Relaxed structures from a DFT study of these cases:
- Mg on Ga's site with added H near the interface of amorphous Al2O3 on amorphous InGaZnO4
- Mg on Ga's site near the interface of amorphous Al2O3 on amorphous InGaZnO4

They can include metastable forms and reference structures, such as a clean host or a free molecule. Learned potentials proposed many of the starting structures, and made any amorphous part.

A periodic cell (Al52Ga19HIn20MgO158Zn20), relaxed in r2SCAN:
271
Lattice="11 0 0 0 11 0 0 0 25.6374" pbc="T T T"
O 7.587 9.479 0.217
Ga 8.301 3.753 0.321
O 0.292 9.915 0.25
In 2.575 3.938 0.491
Zn 6.956 0.249 0.683
Zn 3.567 0.522 0.674
O 5.713 7.183 0.67
Ga 5.695 5.293 1.088
O 8.963 5.331 1.104
In 3.575 7.497 1.087
O 1.389 7.711 1.137
In 9.418 9.082 1.064
O 5.864 3.216 1.183
In 10.945 6.141 1.174
O 3.841 5.373 1.31
O 3.087 2.191 1.624
O 9.081 2.661 1.615
Zn 10.983 2.887 1.648
O 3.351 9.787 1.575
O 0.408 0.967 1.749
Zn 1.475 9.627 1.861
O 0.921 4.47 2.183
O 5.819 0.272 2.334
O 9.64 7.535 2.55
O 8.796 10.591 2.467
Ga 5.802 2.099 2.581
O 6.379 5.534 2.882
Zn 8.436 5.807 2.97
Ga 10.371 0.289 3.096
O 4.264 7.67 3.105
Ga 2.831 2.001 3.417
Zn 8.833 2.858 3.516
O 0.399 9.713 3.51
In 4.273 9.851 3.477
O 1.045 6.713 3.735
O 7.153 2.051 3.845
O 4.58 2.653 3.887
Zn 4.968 4.663 3.987
Ga 1.327 4.862 3.972
Ga 10.722 7.974 3.998
O 2.885 0.321 4.094
In 7.369 10.89 4.145
O 1.625 2.982 4.349
O 9.313 4.535 4.269
Zn 2.862 7.112 4.332
In 6.001 7.289 4.314
O 6.028 9.349 4.425
O 10.086 1.447 4.495
O 3.185 5.167 4.571
O 7.896 6.874 5.031
Zn 1.614 10.191 5.05
O 2.97 8.835 5.172
Ga 5.667 2.369 5.519
O 6.129 4.18 5.548
O 8.754 10.029 5.487
Zn 0.082 2.914 5.635
O 10.622 8.092 5.801
O 6.488 0.808 5.938
O 0.807 4.856 5.884
In 8.229 4.959 5.976
O 5.021 6.809 6.148
In 2.747 3.972 6.352
In 9.735 0.516 6.507
O 4.082 2.256 6.584
In 8.624 8.22 6.632
Zn 0.232 6.472 6.727
O 0.776 10.701 6.723
O 9.665 2.606 7.016
In 3.858 8.275 7.002
Zn 2.686 0.86 7.197
O 1.435 2.458 7.152
Zn 5.59 5.358 7.388
O 9.36 6.262 7.4
O 4.059 10.345 7.466
O 1.707 7.608 7.593
In 6.231 10.805 7.721
O 7.381 4.405 7.809
O 6.966 8.797 7.824
Ga 0.741 9.212 7.854
O 3.929 4.466 7.999
O 8.35 0.389 8.134
In 8.042 2.531 8.511
Ga 4.344 2.688 8.535
O 6.021 1.863 8.618
O 10.03 8.981 8.58
In 0.194 3.014 8.762
Zn 8.496 5.48 9.04
O 4.139 8.23 9.13
O 3.257 1.184 9.178
O 5.871 6.066 9.27
O 1.816 9.72 9.313
Ga 3.751 10.095 9.443
O 10.832 1.096 9.517
Zn 2.193 7.415 9.521
O 9.413 3.784 9.644
In 6.286 8.095 9.682
O 5.627 10.391 9.89
O 1.666 3.779 9.987
In 9.251 10.892 9.972
Zn 1.533 0.494 10.052
Ga 9.936 7.857 10.115
O 8.267 7.024 10.239
O 0.414 6.847 10.347
O 4.551 3.371 10.363
Ga 4.653 5.251 10.372
Zn 6.035 1.374 10.544
O 8.01 1.511 10.595
O 3.083 6.251 10.762
Ga 2.891 2.893 11.141
O 9.672 9.34 11.269
In 1.234 5.232 11.543
O 3.352 9.536 11.502
O 2.129 1.313 11.662
In 9.203 2.822 11.708
Mg 4.193 7.515 11.874
O 5.939 8.509 11.943
O 5.433 5.886 12.012
Zn 7.463 6.227 11.973
Zn 5.117 10.304 12.127
O 5.209 1.21 12.254
O 10.958 3.647 12.286
O 8.129 4.501 12.392
O 2.861 4.086 12.525
O 10.145 1.001 12.764
Ga 2.18 9.192 12.906
Ga 0.953 1.252 13.031
Ga 9.723 8.941 13.078
O 0.516 8.31 13.248
Zn 4.405 4.782 13.342
O 8.28 7.728 13.255
O 3.252 7.79 13.528
O 0.725 5.601 13.607
Ga 5.958 1.972 13.707
Ga 6.648 8.441 13.726
O 7.816 2.144 13.777
O 1.702 10.701 13.876
O 5.898 3.779 14.031
Al 7.764 4.03 14.049
Al 0.111 4.004 14.064
O 6.17 10.177 14.128
O 0.986 2.466 14.354
Al 0.73 7.043 14.518
O 9.547 9.934 14.605
In 9.364 1.077 14.79
O 9.463 3.829 14.83
H 4.136 9.829 14.849
O 7.468 5.572 15.014
O 4.127 5.734 15.217
O 5.748 7.622 15.233
Al 3.694 7.544 15.294
O 5.354 1.436 15.421
O 3.444 9.433 15.402
O 10.274 7.253 15.487
Al 1.983 10.48 15.632
O 2.015 6.877 15.688
Al 6.271 10.944 15.722
O 3.099 3.434 15.823
Al 5.824 5.72 15.793
Al 8.721 6.483 15.933
O 0.703 4.298 16.021
Al 2.465 5.101 16.026
Al 1.444 2.553 16.09
Al 9.897 8.959 16.059
O 7.906 0.332 16.244
O 2.272 1.017 16.317
O 0.572 9.635 16.341
Al 4.621 2.784 16.41
O 8.26 8.206 16.358
O 10.556 1.903 16.489
Al 9.824 3.603 16.656
O 5.741 4.143 16.757
O 5.637 9.755 16.849
Al 6.591 8.209 16.952
O 8.08 2.865 17.223
O 8.964 5.196 17.155
O 3.982 7.669 17.29
O 6.643 6.388 17.376
Al 7.291 4.405 17.59
Al 7.929 1.21 17.784
O 2.526 5.254 17.807
Al 4.229 9.324 17.825
O 2.773 10.205 17.782
O 4.312 1.971 17.936
O 1.566 2.617 18.054
Al 1.038 9.612 18.091
Al 2.663 1.083 18.167
Al 2.763 6.898 18.341
O 10.341 3.551 18.48
O 10.216 9.128 18.515
O 6.514 0.576 18.637
Al 10.905 1.826 18.635
Al 1.188 4.341 18.636
O 1.401 7.971 18.565
O 6.808 8.504 18.729
O 0.878 0.24 18.821
O 9.341 0.86 18.772
O 0.148 5.776 18.89
Al 9.486 5.073 19.214
Al 7.239 6.791 19.16
O 7.503 4.771 19.317
O 8.977 6.857 19.346
Al 10.721 7.465 19.273
Al 5.146 1.545 19.473
O 4.591 9.357 19.625
Al 9.502 10.328 19.64
Al 6.411 9.985 19.781
O 3.356 0.932 19.908
O 3.487 6.749 19.947
O 1.907 4.266 20.338
O 0.468 1.947 20.441
O 5.976 6.403 20.359
O 6.022 2.825 20.457
O 8.018 10.199 20.506
Al 0.994 0.227 20.715
Al 4.872 7.783 20.745
Al 6.179 4.64 20.792
O 2.092 9.782 20.843
O 5.593 0.371 20.869
O 9.799 4.721 20.941
Al 3.784 10.498 20.937
O 0.134 7.504 21.001
Al 2.976 5.494 21.069
O 10.47 10.38 21.071
Al 1.321 3.024 21.477
O 6.225 8.795 21.464
O 4.401 4.585 21.639
Al 6.621 1.671 21.823
Al 0.075 5.807 21.815
Al 1.688 8.197 21.776
O 3.634 8.252 22.01
Al 7.614 9.632 22.133
O 1.844 6.297 22.16
O 8.29 2.35 22.253
O 7.213 4.866 22.305
Al 8.898 4.207 22.392
O 1.016 0.491 22.528
O 2.71 2.473 22.502
O 0.456 3.993 22.643
O 3.888 10.946 22.754
Al 4.163 3.381 22.921
Al 10.628 10.256 22.867
O 7 0.111 23.006
O 9.08 9.088 22.987
O 5.632 2.413 23.127
O 9.799 5.958 23.085
Al 2.487 0.867 23.306
O 0.788 8.877 23.279
O 5.04 6.439 23.61
Al 4.155 7.906 23.642
Al 6.595 5.759 23.717
Al 5.365 10.827 23.744
Al 9.286 7.475 23.767
Al 8.726 1.734 23.877
O 10.018 0.539 24.187
O 9.329 3.554 24.21
O 7.591 7.168 24.201
Al 0.115 3.939 24.337
O 5.367 9.123 24.258
O 4.073 3.478 24.688
O 2.835 8.035 24.769
O 2.16 0.535 24.964
Al 5.727 2.647 25.025
Al 1.055 8.399 25.019
O 6.7 4.604 25.102
O 5.211 0.813 25.225
O 7.519 1.955 25.18
O 1 5.156 25.222
O 10.275 7.671 25.232
Al 6.564 8.219 25.212
O 0.598 2.58 25.352
Al 0.459 0.744 25.513

A periodic cell (Al52Ga19HIn20MgO158Zn20, charge +2), relaxed in HSE06:
271
Lattice="11 0 0 0 11 0 0 0 25.6374" pbc="T T T"
O 7.57 9.47 0.21
O 0.244 9.904 0.214
Ga 8.289 3.748 0.295
In 2.579 3.947 0.49
Zn 6.917 0.236 0.643
Zn 3.528 0.541 0.645
O 5.68 7.192 0.615
In 3.564 7.516 1.045
In 9.397 9.071 1.029
Ga 5.678 5.313 1.053
O 8.984 5.31 1.075
In 10.951 6.127 1.13
O 1.38 7.711 1.102
O 5.841 3.223 1.165
O 3.828 5.394 1.289
O 3.066 2.197 1.63
O 9.065 2.66 1.595
Zn 10.973 2.875 1.597
O 3.335 9.819 1.582
O 0.391 0.949 1.716
Zn 1.456 9.652 1.791
O 0.92 4.449 2.167
O 5.83 0.282 2.333
O 9.652 7.53 2.493
O 8.8 10.564 2.469
Ga 5.801 2.105 2.553
O 6.377 5.561 2.842
Zn 8.447 5.796 2.919
O 4.3 7.7 3.047
Ga 10.365 0.287 3.068
Ga 2.849 1.997 3.421
Zn 8.842 2.845 3.492
O 0.41 9.721 3.464
In 4.271 9.872 3.455
O 1.06 6.692 3.675
O 7.143 2.071 3.827
O 4.599 2.663 3.879
Zn 4.995 4.667 3.945
Ga 1.345 4.856 3.941
Ga 10.759 7.97 3.902
In 7.37 10.897 4.096
O 2.925 0.347 4.172
O 9.34 4.521 4.24
Zn 2.876 7.1 4.2
In 6.019 7.318 4.25
O 1.673 2.998 4.372
O 6.023 9.371 4.409
O 10.121 1.451 4.477
O 3.219 5.176 4.556
O 7.91 6.87 4.945
Zn 1.595 10.153 5.004
O 2.949 8.799 5.089
Ga 5.742 2.397 5.463
O 6.175 4.211 5.526
O 8.749 10.074 5.47
Zn 0.117 2.947 5.636
O 10.648 8.12 5.699
O 6.584 0.864 5.926
O 0.856 4.895 5.867
In 8.296 4.994 5.923
O 5.095 6.829 6.117
In 2.78 3.991 6.303
In 9.771 0.527 6.467
In 8.669 8.21 6.465
O 4.171 2.339 6.596
Zn 0.302 6.547 6.665
O 0.839 10.735 6.716
In 3.854 8.271 6.873
Zn 2.743 0.897 7.038
O 9.76 2.585 7.048
O 1.522 2.515 7.165
O 4.156 10.357 7.245
Zn 5.71 5.338 7.269
O 9.418 6.313 7.321
O 1.722 7.693 7.594
In 6.401 10.79 7.633
O 7.087 8.781 7.705
O 7.484 4.437 7.762
Ga 0.841 9.321 7.914
O 3.98 4.513 7.988
O 8.456 0.417 8.146
Ga 4.42 2.595 8.525
In 8.098 2.553 8.508
O 6.111 1.862 8.655
O 10.168 9.109 8.675
In 0.255 2.979 8.769
Zn 8.663 5.49 8.972
O 4.19 8.264 8.981
O 3.328 1.099 9.07
Ga 3.911 10.182 9.13
O 5.868 5.995 9.321
In 6.319 8.005 9.437
O 2.007 9.727 9.37
O 0.011 1.093 9.585
O 9.471 3.777 9.64
Zn 2.229 7.589 9.551
O 5.713 10.344 9.704
Ga 4.286 5.199 9.751
O 1.647 3.898 10.007
In 9.398 10.936 9.978
Zn 1.709 0.48 10.153
O 8.416 7.044 10.177
Ga 10.03 7.969 10.153
O 4.438 3.404 10.288
O 0.503 6.961 10.427
Zn 6.177 1.132 10.531
O 8.113 1.501 10.6
O 3.177 6.311 10.693
Ga 2.852 3.022 11.175
O 9.794 9.413 11.349
O 6.007 8.466 11.535
In 1.14 5.314 11.556
O 2.177 1.429 11.729
In 9.176 2.876 11.738
Mg 4.153 7.586 11.811
Zn 7.977 6.4 11.998
O 3.436 9.423 11.98
O 5.357 1.143 12.255
O 10.859 3.828 12.312
O 8.059 4.574 12.387
O 2.829 4.274 12.501
O 6.079 7.334 12.478
Zn 5.041 10.286 12.568
O 10.137 1.126 12.818
Ga 0.953 1.313 13.084
Ga 9.883 9.067 13.169
O 8.512 7.792 13.323
Ga 2.264 9.217 13.358
H 2.714 6.453 13.461
O 3.253 7.25 13.521
O 0.593 8.327 13.492
Ga 6.005 2.038 13.673
O 0.746 5.686 13.698
O 7.832 2.263 13.809
O 5.819 3.844 13.954
Zn 3.948 4.279 13.964
O 1.542 10.821 13.978
Al 0.074 4.093 14.091
Al 7.742 4.127 14.06
Ga 6.885 8.241 14.075
O 6.296 9.995 14.1
O 1.045 2.625 14.315
Al 0.624 7.048 14.748
O 9.529 9.972 14.706
In 9.311 1.072 14.808
O 9.445 3.972 14.865
O 7.414 5.645 15.026
O 3.143 9.223 15.068
O 5.336 1.407 15.336
O 4.076 5.701 15.441
Al 3.652 7.521 15.431
O 5.669 7.562 15.368
O 10.201 7.26 15.733
Al 2.006 10.455 15.705
Al 6.195 10.872 15.663
O 3.141 3.44 15.755
O 1.972 6.825 15.818
Al 5.794 5.698 15.883
Al 1.367 2.536 16.079
O 0.709 4.3 16.112
Al 8.633 6.481 16.072
O 7.807 0.325 16.217
Al 2.415 5.087 16.178
Al 9.829 9.004 16.212
O 2.273 1.053 16.307
O 8.09 8.242 16.259
O 10.526 1.925 16.396
Al 4.631 2.709 16.422
O 0.526 9.655 16.364
Al 9.785 3.593 16.677
O 5.763 4.071 16.747
O 5.523 9.744 16.822
Al 6.467 8.186 17.005
O 8.069 2.815 17.244
O 8.899 5.147 17.214
O 6.638 6.352 17.422
O 3.939 7.688 17.353
O 2.736 10.185 17.646
Al 7.266 4.324 17.657
Al 7.877 1.158 17.776
O 4.294 1.944 17.937
O 2.525 5.219 17.922
Al 4.189 9.336 17.89
O 1.529 2.6 18.05
Al 1.001 9.597 18.07
Al 2.631 1.082 18.154
Al 2.713 6.895 18.395
O 10.118 9.099 18.41
O 10.308 3.514 18.495
O 1.351 7.976 18.594
O 6.474 0.538 18.65
O 9.329 0.813 18.716
Al 10.881 1.804 18.677
Al 1.132 4.313 18.669
O 6.74 8.483 18.743
O 0.869 0.214 18.81
O 0.097 5.755 18.861
Al 9.443 5.053 19.226
Al 7.195 6.766 19.195
O 8.934 6.845 19.328
Al 10.678 7.435 19.262
O 7.464 4.741 19.36
Al 5.113 1.508 19.488
O 4.545 9.352 19.646
Al 9.463 10.296 19.611
Al 6.371 9.967 19.817
O 3.336 0.88 19.875
O 3.448 6.749 19.987
O 0.448 1.916 20.44
O 1.848 4.256 20.363
O 5.933 6.38 20.377
O 5.976 2.804 20.455
O 7.994 10.184 20.495
Al 0.97 0.192 20.706
Al 6.132 4.616 20.82
Al 4.843 7.763 20.774
O 2.059 9.76 20.826
O 5.561 0.355 20.884
O 9.771 4.711 20.939
O 0.1 7.475 20.982
O 10.45 10.334 21.026
Al 3.745 10.465 20.96
Al 2.936 5.474 21.088
O 6.205 8.793 21.444
Al 1.279 3.001 21.489
O 4.356 4.557 21.646
Al 6.596 1.667 21.82
Al 0.049 5.787 21.815
Al 1.653 8.178 21.765
O 3.606 8.286 22.006
Al 7.59 9.63 22.131
O 8.257 2.352 22.238
O 1.811 6.298 22.164
O 7.177 4.854 22.311
Al 8.867 4.21 22.394
O 0.976 0.466 22.506
O 2.667 2.451 22.502
O 0.42 3.984 22.636
Al 10.591 10.234 22.842
O 3.85 10.947 22.751
Al 4.126 3.349 22.92
O 6.987 0.113 22.995
O 9.056 9.078 22.965
O 5.593 2.383 23.123
O 9.766 5.943 23.072
Al 2.439 0.845 23.296
O 0.753 8.862 23.253
O 5.026 6.473 23.556
Al 4.14 7.937 23.63
Al 6.566 5.771 23.707
Al 9.268 7.465 23.747
Al 5.342 10.855 23.721
Al 8.693 1.728 23.855
O 9.98 0.526 24.151
O 9.302 3.546 24.195
O 7.572 7.175 24.177
O 5.358 9.148 24.23
Al 0.089 3.919 24.327
O 4.052 3.471 24.681
O 2.819 8.062 24.752
O 2.117 0.515 24.948
Al 5.706 2.646 25.017
Al 1.028 8.395 24.99
O 6.678 4.622 25.097
O 5.188 0.814 25.219
O 7.493 1.961 25.162
O 0.998 5.116 25.213
O 10.262 7.656 25.204
Al 6.547 8.23 25.176
O 0.557 2.552 25.32
Al 0.412 0.73 25.477

A periodic cell (Al52Ga19HIn20MgO158Zn20, charge +2), relaxed in HSE06:
271
Lattice="11 0 0 0 11 0 0 0 25.6374" pbc="T T T"
O 7.571 9.463 0.219
O 0.252 9.905 0.228
Ga 8.296 3.742 0.295
In 2.587 3.945 0.483
Zn 6.92 0.231 0.645
O 5.693 7.19 0.637
Zn 3.539 0.536 0.652
In 3.574 7.509 1.048
In 9.4 9.071 1.032
Ga 5.686 5.308 1.055
O 8.992 5.304 1.081
In 10.954 6.129 1.134
O 1.388 7.708 1.115
O 5.846 3.219 1.169
O 3.835 5.387 1.3
O 3.072 2.199 1.63
O 9.067 2.656 1.603
Zn 10.974 2.88 1.599
O 3.34 9.813 1.586
O 0.399 0.955 1.726
Zn 1.461 9.647 1.801
O 0.916 4.453 2.178
O 5.832 0.28 2.34
O 9.646 7.532 2.506
O 8.798 10.566 2.475
Ga 5.798 2.103 2.556
O 6.379 5.557 2.854
Zn 8.446 5.796 2.917
Ga 10.362 0.293 3.068
O 4.295 7.695 3.059
Ga 2.841 1.997 3.415
Zn 8.831 2.846 3.493
O 0.405 9.724 3.469
In 4.276 9.87 3.455
O 1.048 6.698 3.698
O 7.135 2.071 3.84
O 4.591 2.664 3.88
Zn 4.982 4.668 3.937
Ga 1.339 4.86 3.943
Ga 10.749 7.979 3.916
In 7.365 10.895 4.099
O 2.927 0.346 4.159
O 9.325 4.521 4.249
Zn 2.866 7.108 4.209
In 6.012 7.315 4.262
O 1.674 2.994 4.386
O 6.021 9.368 4.417
O 10.115 1.453 4.482
O 3.209 5.18 4.56
O 7.899 6.878 4.969
Zn 1.6 10.167 4.994
O 2.946 8.806 5.102
Ga 5.721 2.39 5.462
O 6.147 4.206 5.538
O 8.742 10.073 5.477
Zn 0.089 2.956 5.631
O 10.646 8.132 5.718
O 6.548 0.851 5.926
O 0.839 4.884 5.863
In 8.273 4.997 5.923
O 5.079 6.832 6.132
In 2.763 3.972 6.286
In 9.761 0.528 6.469
In 8.661 8.219 6.49
O 4.141 2.319 6.596
Zn 0.286 6.534 6.654
O 0.84 10.74 6.71
In 3.834 8.266 6.889
O 9.737 2.581 7.048
Zn 2.699 0.892 7.067
O 1.497 2.522 7.183
Zn 5.686 5.331 7.269
O 9.409 6.309 7.319
O 4.117 10.354 7.284
O 1.719 7.665 7.588
In 6.358 10.794 7.641
O 7.051 8.787 7.71
O 7.466 4.441 7.767
Ga 0.821 9.289 7.865
O 3.948 4.492 7.99
O 8.418 0.417 8.135
Ga 4.395 2.591 8.517
In 8.074 2.555 8.501
O 10.137 9.095 8.608
O 6.082 1.869 8.655
In 0.238 2.98 8.779
Zn 8.659 5.488 8.966
O 4.142 8.244 9.02
O 3.285 1.119 9.115
Ga 3.872 10.175 9.163
O 5.822 5.989 9.307
O 1.965 9.705 9.349
In 6.291 7.994 9.434
O 10.962 1.088 9.564
O 9.463 3.78 9.633
Zn 2.212 7.565 9.558
Ga 4.247 5.192 9.739
O 5.67 10.358 9.717
O 1.654 3.874 10.045
In 9.343 10.94 9.958
O 8.398 7.061 10.138
Ga 10.017 7.972 10.096
Zn 1.625 0.418 10.151
O 4.419 3.409 10.308
O 0.472 6.934 10.366
Zn 6.137 1.147 10.544
O 8.074 1.512 10.588
O 3.125 6.23 10.758
Ga 2.849 2.895 11.117
O 9.821 9.421 11.295
In 1.098 5.312 11.543
O 5.966 8.449 11.503
O 2.1 1.363 11.723
In 9.141 2.886 11.733
Mg 4.111 7.599 11.836
Zn 7.992 6.44 11.973
O 3.385 9.433 11.96
O 5.235 1.222 12.229
O 10.885 3.751 12.28
O 8.107 4.622 12.357
O 6.107 7.299 12.412
Zn 4.952 10.359 12.58
O 2.867 3.987 12.672
O 10.071 1.157 12.834
Ga 0.883 1.284 13.099
Ga 9.885 9.074 13.12
O 8.479 7.854 13.277
Ga 2.237 9.228 13.35
H 2.368 3.483 13.37
O 0.601 8.298 13.417
O 3.523 7.056 13.547
Ga 5.839 2.216 13.622
Zn 4.16 5.177 13.615
O 0.682 5.639 13.607
O 7.696 2.32 13.757
O 5.768 4.048 13.818
Al 7.712 4.175 14.016
Ga 6.823 8.261 13.999
O 1.48 10.804 13.993
Al 0.033 4.068 14.085
O 6.229 10.02 14.055
O 1.173 2.678 14.232
O 9.531 10.007 14.634
Al 0.664 6.996 14.657
In 9.2 1.125 14.789
O 9.409 3.908 14.816
O 7.445 5.663 15.026
O 3.084 9.183 15.036
O 5.28 1.48 15.278
Al 3.659 7.474 15.351
O 5.732 7.58 15.367
O 4.128 5.687 15.594
O 10.209 7.243 15.609
Al 6.13 10.929 15.609
Al 1.97 10.425 15.729
O 1.973 6.778 15.754
O 3.07 3.431 15.851
Al 5.843 5.709 15.934
Al 1.399 2.546 16.059
O 0.654 4.295 16.052
Al 8.654 6.492 16.082
Al 9.843 8.985 16.069
O 7.751 0.345 16.174
Al 2.436 5.07 16.177
O 2.247 1.029 16.297
O 10.542 1.926 16.288
O 8.164 8.262 16.311
Al 4.592 2.758 16.413
O 0.482 9.637 16.393
Al 9.823 3.585 16.651
O 5.823 4.048 16.731
O 5.516 9.778 16.793
Al 6.506 8.233 16.986
O 8.118 2.783 17.232
O 8.926 5.133 17.194
O 3.938 7.696 17.33
O 6.684 6.382 17.423
O 2.716 10.166 17.63
Al 7.316 4.279 17.653
Al 7.888 1.134 17.763
O 4.302 1.929 17.917
O 2.489 5.226 17.923
Al 4.186 9.335 17.868
Al 2.626 1.073 18.141
O 1.514 2.589 18.054
Al 0.971 9.575 18.109
Al 2.737 6.894 18.383
O 10.315 3.501 18.491
O 1.371 7.953 18.606
O 10.176 9.085 18.557
O 6.49 0.537 18.655
O 9.348 0.792 18.698
Al 10.896 1.8 18.716
Al 1.136 4.306 18.692
O 6.751 8.508 18.734
O 0.884 0.212 18.835
O 0.098 5.741 18.906
Al 9.449 5.041 19.242
Al 7.209 6.784 19.179
O 8.94 6.829 19.343
Al 10.689 7.432 19.301
O 7.484 4.715 19.352
Al 5.117 1.507 19.475
O 4.547 9.354 19.636
Al 9.475 10.3 19.652
Al 6.377 9.975 19.816
O 3.343 0.877 19.865
O 3.476 6.736 19.976
O 1.875 4.241 20.373
O 5.958 6.381 20.367
O 0.455 1.917 20.468
O 5.978 2.801 20.454
O 7.994 10.201 20.513
Al 0.978 0.192 20.731
Al 6.15 4.615 20.808
Al 4.853 7.762 20.759
O 2.064 9.758 20.846
O 5.562 0.356 20.884
O 9.78 4.693 20.957
O 0.102 7.47 21.021
Al 3.754 10.468 20.952
Al 2.955 5.473 21.084
O 10.444 10.373 21.075
O 6.21 8.791 21.444
Al 1.303 2.998 21.506
O 4.378 4.565 21.65
Al 6.598 1.663 21.817
Al 0.063 5.775 21.83
Al 1.662 8.172 21.779
O 3.618 8.266 22.006
Al 7.596 9.625 22.137
O 8.259 2.345 22.244
O 1.83 6.289 22.166
O 7.185 4.85 22.312
Al 8.868 4.197 22.401
O 0.993 0.47 22.533
O 2.692 2.446 22.511
O 0.448 3.985 22.65
O 3.862 10.936 22.755
Al 4.145 3.355 22.92
Al 10.601 10.238 22.868
O 6.993 0.109 23.005
O 9.06 9.074 22.982
O 5.606 2.382 23.128
O 9.781 5.93 23.093
Al 2.462 0.843 23.308
O 0.764 8.863 23.271
O 5.035 6.464 23.592
Al 4.147 7.927 23.631
Al 6.577 5.763 23.711
Al 5.35 10.844 23.724
Al 9.279 7.458 23.753
Al 8.692 1.716 23.858
O 9.986 0.525 24.172
O 9.309 3.535 24.2
O 7.583 7.165 24.186
O 5.365 9.138 24.237
Al 0.094 3.923 24.333
O 4.066 3.473 24.684
O 2.828 8.055 24.76
O 2.13 0.517 24.961
Al 5.714 2.64 25.018
Al 1.038 8.394 25.002
O 6.691 4.616 25.104
O 5.194 0.808 25.223
O 7.498 1.955 25.171
O 1.004 5.117 25.224
O 10.269 7.655 25.217
Al 6.552 8.219 25.181
O 0.569 2.557 25.33
Al 0.424 0.734 25.485
